Relaxed structures: Pm-3n V3Sn(110) on Amm2 BaTiO3(010)

2 cells of V3Sn(110) on 3 of BaTiO3(010), with [1-10] along [10-1]; the film is strained by −0.1% and −1.3% in the plane and +0.9% along its normal. The learned potential PET-MAD placed the film on the substrate, for up to three pairs of terminations. DFT then relaxed up to 6 Å on each side of the interface, with the rest of the substrate held and the rest of the film rigid, and the same atoms of each slab alone.

The interface (21 Ba, 63 O, 16 Sn, 21 Ti and 48 V atoms), relaxed in r2SCAN+rVV10:
169
Lattice="3.9716 5.6833 0 -7.9432 5.6833 0 0 0 48" pbc="T T F"
O -5.959 7.101 7.236
O -1.988 7.101 7.236
O 1.984 7.101 7.236
Ba 0.003 0.006 8.296
Ba -3.968 5.689 8.296
Ba 0.003 5.689 8.296
O -3.977 3.015 8.393
O -0.005 3.015 8.393
O -3.977 8.698 8.393
Ti -1.976 2.628 8.479
Ti -5.948 8.311 8.479
Ti -1.976 8.311 8.479
O -5.961 4.432 9.779
O -1.989 4.432 9.779
O 1.982 4.432 9.779
O -1.985 1.513 9.899
O -5.957 7.196 9.899
O -1.985 7.196 9.899
O -0.003 0.065 11.228
Ti -5.951 5.599 11.225
Ti -1.98 5.599 11.225
Ti 1.992 5.599 11.225
O -3.975 5.748 11.228
O -0.003 5.748 11.228
Ba -3.969 2.854 11.278
Ba 0.003 2.854 11.278
Ba -3.969 8.537 11.278
O -5.957 4.354 12.642
O -1.986 4.354 12.642
O 1.986 4.354 12.642
O -1.986 1.513 12.688
O -5.957 7.196 12.688
O -1.986 7.196 12.688
Ba 0 0.007 14.082
Ti -1.986 2.783 14.082
O -3.972 2.919 14.082
O 0 2.919 14.082
Ba -3.972 5.691 14.082
Ba 0 5.691 14.082
Ti -5.957 8.466 14.082
Ti -1.986 8.466 14.082
O -3.972 8.603 14.082
O -1.986 1.513 15.476
O -5.957 4.354 15.523
O -1.986 4.354 15.523
O 1.986 4.354 15.523
O -5.957 7.196 15.476
O -1.986 7.196 15.476
O 0 0.078 16.916
Ba -3.972 2.849 16.916
Ba 0 2.849 16.916
Ti -5.957 5.625 16.916
Ti -1.986 5.625 16.916
Ti 1.986 5.625 16.916
O -3.972 5.761 16.916
O 0 5.761 16.916
Ba -3.972 8.532 16.916
O -5.957 4.354 18.311
O -1.986 4.354 18.311
O 1.986 4.354 18.311
O -1.986 1.513 18.357
O -5.957 7.196 18.357
O -1.986 7.196 18.357
Ba 0 0.007 19.751
Ti -1.986 2.783 19.751
O -3.972 2.919 19.751
O 0 2.919 19.751
Ba -3.972 5.691 19.751
Ba 0 5.691 19.751
Ti -5.957 8.466 19.751
Ti -1.986 8.466 19.751
O -3.972 8.603 19.751
O -1.988 1.471 21.205
O 1.973 4.312 21.242
O -5.955 7.125 21.165
O -1.981 7.149 21.204
O -5.947 4.298 21.265
O -1.977 4.329 21.256
Ba 0.004 2.87 22.499
Ti -1.96 5.723 22.523
Ti 1.976 5.669 22.531
O -0.023 0.017 22.625
Ba -3.974 2.894 22.562
Ti -5.963 5.711 22.552
O 0.011 5.788 22.63
Ba -3.954 8.552 22.564
O -3.95 5.743 22.652
O -6.046 7.192 23.932
O -1.879 4.334 24.133
O 1.875 4.341 24.097
O -1.917 7.175 24.133
O -1.91 1.496 24.186
O -5.953 4.312 24.209
Ti 1.952 2.831 25.289
Ti -1.875 2.954 25.327
Ba 3.928 5.638 25.337
Ba -3.942 5.652 25.335
Ba 0.043 5.827 25.44
Ti -1.979 8.503 25.446
O -4.053 8.633 25.424
O -3.844 2.914 25.633
O 0.004 3.022 25.877
O -5.859 6.898 26.477
O -2.591 7.279 26.89
V -4.364 8.047 27.38
V -3.482 2.953 27.575
O 1.701 6.888 27.646
V 0.166 3.547 27.784
V -6.726 6.524 28.02
V -1.697 7.92 28.423
V 2.198 5.068 28.577
V 0.172 6.414 28.848
V -1.993 4.745 28.932
V -3.551 9.566 28.889
V -1.269 2.209 29.106
V -5.249 5.086 29.288
V -6.098 7.978 29.535
Sn -3.596 7.11 30.211
Sn -3.7 3.034 30.296
Sn 0.267 4.275 30.417
Sn -7.729 5.946 30.467
V -1.143 6.485 31.166
V 1.66 6.543 31.239
V -5.078 9.342 31.233
V -2.208 9.409 31.198
V -1.742 3.641 32.102
V -3.685 5.083 32.094
V -5.582 6.528 32.086
V 0.296 2.267 32.189
V -3.186 7.891 32.897
V -0.209 7.931 32.904
V 0.799 5.079 32.968
V -4.191 10.767 32.985
Sn -1.692 1.533 33.825
Sn -5.663 4.375 33.825
Sn -1.692 5.795 33.823
Sn -5.664 8.636 33.823
V -3.176 3.659 34.722
V -0.206 3.671 34.72
V -7.148 6.501 34.722
V -4.177 6.513 34.72
V 2.279 5.083 35.571
V 0.293 6.505 35.592
V -1.693 7.925 35.571
V -3.679 9.347 35.592
V -1.19 2.237 36.45
V -5.162 5.079 36.45
V -2.196 5.096 36.452
V -6.167 7.937 36.452
Sn -3.677 2.953 37.299
Sn 0.29 4.377 37.302
Sn -7.648 5.794 37.299
Sn -3.681 7.218 37.302
V 1.746 6.465 38.263
V -1.161 6.553 38.263
V -2.226 9.306 38.263
V -5.133 9.395 38.263
V 0.296 2.242 39.002
V -1.696 3.666 39.035
V -3.676 5.084 39.002
V -5.668 6.508 39.035
V 0.759 5.046 39.903
V -3.213 7.887 39.903
V -0.166 7.973 39.9
V -4.138 10.815 39.9
Sn -1.675 1.538 40.867
Sn -5.646 4.38 40.867
Sn -1.705 5.791 40.867
Sn -5.677 8.632 40.867

The strained slab of Pm-3n V3Sn(110) alone (16 Sn and 48 V atoms), relaxed in r2SCAN+rVV10:
64
Lattice="3.9716 5.6833 0 -7.9432 5.6833 0 0 0 26.88" pbc="T T F"
V -3.182 3.513 6.88
V -0.04 3.711 6.881
V -7.154 6.358 6.88
V -4.01 6.548 6.88
V 2.375 5.042 7.792
V 0.372 6.47 7.802
V -1.596 7.88 7.791
V -3.598 9.312 7.804
V -1.098 2.221 8.158
V -2.111 5.022 8.173
V -5.071 5.063 8.158
V -6.083 7.864 8.174
Sn 0.332 4.258 9.448
Sn -3.639 7.099 9.447
Sn -3.536 2.994 9.45
Sn -7.507 5.836 9.45
V 1.825 6.413 10.274
V -1.057 6.52 10.263
V -2.147 9.255 10.274
V -5.029 9.361 10.262
V 0.382 2.206 11.216
V -1.601 3.625 11.234
V -3.59 5.047 11.216
V -5.573 6.467 11.234
V 0.886 5.041 12.005
V -3.085 7.882 12.005
V -0.117 7.902 12.012
V -4.089 10.744 12.012
Sn -1.602 1.496 12.895
Sn -5.574 4.338 12.895
Sn -1.603 5.758 12.894
Sn -5.574 8.599 12.894
V -3.087 3.622 13.792
V -0.116 3.635 13.79
V -7.059 6.464 13.792
V -4.088 6.476 13.79
V 2.368 5.046 14.642
V -1.603 7.888 14.642
V 0.382 6.468 14.662
V -3.589 9.31 14.662
V -1.101 2.2 15.521
V -5.073 5.042 15.521
V -2.106 5.059 15.522
V -6.078 7.9 15.522
Sn -3.587 2.916 16.37
Sn 0.38 4.34 16.373
Sn -7.559 5.757 16.37
Sn -3.592 7.181 16.373
V 1.835 6.428 17.333
V -1.072 6.516 17.333
V -2.136 9.269 17.333
V -5.043 9.358 17.333
V 0.385 2.205 18.073
V -1.607 3.629 18.106
V -3.587 5.047 18.073
V -5.579 6.471 18.106
V 0.848 5.009 18.973
V -3.123 7.85 18.973
V -0.077 7.936 18.97
V -4.048 10.778 18.97
Sn -1.585 1.501 19.938
Sn -5.557 4.343 19.938
Sn -1.616 5.754 19.937
Sn -5.587 8.595 19.937

The interface (21 Ba, 63 O, 16 Sn, 21 Ti and 48 V atoms), relaxed in r2SCAN+rVV10:
169
Lattice="3.9716 5.6833 0 -7.9432 5.6833 0 0 0 48" pbc="T T F"
O -5.959 7.101 6.699
O -1.988 7.101 6.699
O 1.984 7.101 6.699
Ba 0.003 0.006 7.759
Ba -3.968 5.689 7.759
Ba 0.003 5.689 7.759
Ti -1.976 2.628 7.942
O -3.977 3.015 7.856
O -0.005 3.015 7.856
Ti -5.948 8.311 7.942
Ti -1.976 8.311 7.942
O -3.977 8.698 7.856
O -5.961 4.432 9.242
O -1.989 4.432 9.242
O 1.982 4.432 9.242
O -1.985 1.513 9.362
O -5.957 7.196 9.362
O -1.985 7.196 9.362
O -0.003 0.065 10.691
Ba -3.969 2.854 10.741
Ba 0.003 2.854 10.741
Ti -5.951 5.599 10.688
Ti -1.98 5.599 10.688
Ti 1.992 5.599 10.688
O -3.975 5.748 10.691
O -0.003 5.748 10.691
Ba -3.969 8.537 10.741
O -5.957 4.354 12.105
O -1.986 4.354 12.105
O 1.986 4.354 12.105
O -1.986 1.513 12.152
O -5.957 7.196 12.152
O -1.986 7.196 12.152
Ba 0 0.007 13.546
Ti -1.986 2.783 13.546
O -3.972 2.919 13.546
O 0 2.919 13.546
Ba -3.972 5.691 13.546
Ba 0 5.691 13.546
Ti -5.957 8.466 13.546
Ti -1.986 8.466 13.546
O -3.972 8.603 13.546
O -1.986 1.513 14.939
O -5.957 7.196 14.939
O -1.986 7.196 14.939
O -5.957 4.354 14.986
O -1.986 4.354 14.986
O 1.986 4.354 14.986
O 0 0.078 16.38
Ba -3.972 2.849 16.38
Ba 0 2.849 16.38
Ti -5.957 5.625 16.38
Ti -1.986 5.625 16.38
Ti 1.986 5.625 16.38
O -3.972 5.761 16.38
O 0 5.761 16.38
Ba -3.972 8.532 16.38
O -1.986 1.513 17.82
O -5.957 4.354 17.774
O -1.986 4.354 17.774
O 1.986 4.354 17.774
O -5.957 7.196 17.82
O -1.986 7.196 17.82
Ba 0 0.007 19.214
Ti -1.986 2.783 19.214
O -3.972 2.919 19.214
O 0 2.919 19.214
Ba -3.972 5.691 19.214
Ba 0 5.691 19.214
Ti -5.957 8.466 19.214
Ti -1.986 8.466 19.214
O -3.972 8.603 19.214
O -5.963 7.157 20.624
O -1.981 7.16 20.648
O -1.983 1.497 20.662
O -5.959 4.328 20.658
O -1.975 4.346 20.701
O 1.987 4.336 20.704
Ba -3.975 2.884 22.017
Ba -0.013 2.867 22.025
Ti -5.999 5.699 21.985
O -3.954 5.731 22.043
Ti -2.008 5.74 21.988
Ba -3.982 8.569 22.033
O 0.009 0.058 22.07
Ti 1.995 5.648 22.06
O 0.014 5.756 22.083
O -5.922 7.139 23.439
O -5.948 4.326 23.453
O 1.998 4.351 23.531
O -1.999 7.16 23.517
O -1.946 1.417 23.645
O -1.973 4.341 23.582
O -3.904 2.844 24.838
O 0.057 2.83 24.753
Ti 1.913 2.808 24.768
Ti -2.024 2.914 24.758
Ba -4.069 5.708 24.782
Ba -0.058 5.828 24.766
O -3.928 8.669 24.808
Ti -2.071 8.669 24.781
Ba -7.876 5.7 25.199
O -5.791 4.249 26.247
O -5.787 7.216 26.225
O -1.744 3.178 26.678
Sn 1.35 4.284 27.271
Sn -2.513 6.971 27.307
V -5.384 4.324 28.031
V -1.412 4.515 28.039
V -5.402 7.522 27.977
V -1.397 1.965 28.162
V 3.006 4.627 29.267
V 0.875 5.941 29.283
V -0.917 7.447 29.309
V -3.13 8.758 29.258
V 0.286 3.154 29.6
V -6.594 5.972 29.587
V -3.733 5.976 29.566
V -2.642 3.148 29.767
Sn -1.065 1.119 30.814
Sn -5.085 3.963 30.81
Sn -1.252 5.226 30.766
Sn -5.232 8.055 30.755
V 1.339 4.62 31.598
V -2.663 7.445 31.58
V 0.308 7.391 31.626
V -3.669 10.244 31.614
V -1.174 3.171 32.542
V -5.142 6.006 32.538
V 0.832 1.735 32.59
V -3.147 4.579 32.578
V -0.669 5.987 33.364
V 2.302 6.001 33.366
V -4.64 8.829 33.364
V -1.669 8.842 33.366
Sn -3.155 2.442 34.262
Sn 0.816 3.861 34.261
Sn -7.127 5.283 34.262
Sn -3.156 6.703 34.261
V -0.669 1.726 35.159
V -4.64 4.567 35.159
V -1.669 4.58 35.157
V -5.641 7.422 35.157
V 0.805 5.991 35.948
V -3.166 8.832 35.948
V 2.807 4.556 35.972
V -1.165 7.397 35.972
V -2.641 3.157 36.88
V 0.315 3.152 36.91
V -6.612 5.999 36.88
V -3.656 5.994 36.91
Sn -1.197 0.975 37.696
Sn -5.169 3.817 37.696
Sn -1.15 5.305 37.72
Sn -5.122 8.147 37.72
V 0.286 7.379 38.74
V -3.686 10.22 38.74
V 1.333 4.589 38.846
V -2.639 7.431 38.846
V 0.803 1.704 39.406
V -1.158 3.127 39.383
V -3.168 4.545 39.406
V -5.129 5.969 39.383
V -0.682 6.056 40.272
V 2.412 6.107 40.295
V -4.653 8.898 40.272
V -1.56 8.949 40.295
Sn -3.089 2.485 41.349
Sn -7.061 5.327 41.349

The strained slab of Pm-3n V3Sn(110) alone (16 Sn and 48 V atoms), relaxed in r2SCAN+rVV10:
64
Lattice="3.9716 5.6833 0 -7.9432 5.6833 0 0 0 28" pbc="T T F"
Sn 0.64 4.197 6.914
Sn -3.331 7.039 6.914
V -1.794 5.01 7.938
V -5.766 7.852 7.937
V -1.011 2.038 7.952
V -4.982 4.879 7.952
V 2.753 4.598 8.817
V -1.218 7.44 8.817
V 0.734 6.112 8.888
V -3.237 8.953 8.888
V -2.615 3.171 9.393
V -6.587 6.013 9.393
V 0.257 3.192 9.486
V -3.715 6.033 9.486
Sn -1.136 1.072 10.513
Sn -5.108 3.914 10.513
Sn -1.255 5.3 10.549
Sn -5.226 8.142 10.549
V 1.268 4.659 11.38
V 0.305 7.426 11.363
V -2.703 7.5 11.381
V -3.667 10.267 11.363
V 0.792 1.737 12.32
V -1.179 3.177 12.267
V -3.179 4.579 12.32
V -5.15 6.018 12.267
V -0.671 5.995 13.106
V 2.3 6.009 13.107
V -4.642 8.837 13.106
V -1.671 8.851 13.107
Sn -3.157 2.45 14.003
Sn 0.814 3.87 14.002
Sn -7.129 5.292 14.003
Sn -3.158 6.712 14.002
V -0.671 1.734 14.9
V -4.642 4.576 14.9
V -1.671 4.588 14.899
V -5.643 7.43 14.899
V 2.805 4.564 15.713
V 0.803 5.999 15.69
V -1.167 7.406 15.713
V -3.168 8.841 15.69
V -2.643 3.166 16.622
V -6.614 6.007 16.622
V 0.313 3.161 16.651
V -3.658 6.002 16.651
Sn -1.199 0.984 17.437
Sn -5.171 3.826 17.437
Sn -1.152 5.314 17.461
Sn -5.124 8.155 17.461
V 0.284 7.387 18.481
V -3.688 10.229 18.481
V 1.331 4.598 18.587
V -2.641 7.439 18.587
V 0.801 1.712 19.147
V -1.16 3.136 19.124
V -3.17 4.554 19.147
V -5.131 5.977 19.124
V -0.684 6.064 20.013
V 2.41 6.116 20.037
V -4.655 8.906 20.013
V -1.562 8.957 20.037
Sn -3.091 2.494 21.09
Sn -7.063 5.336 21.09
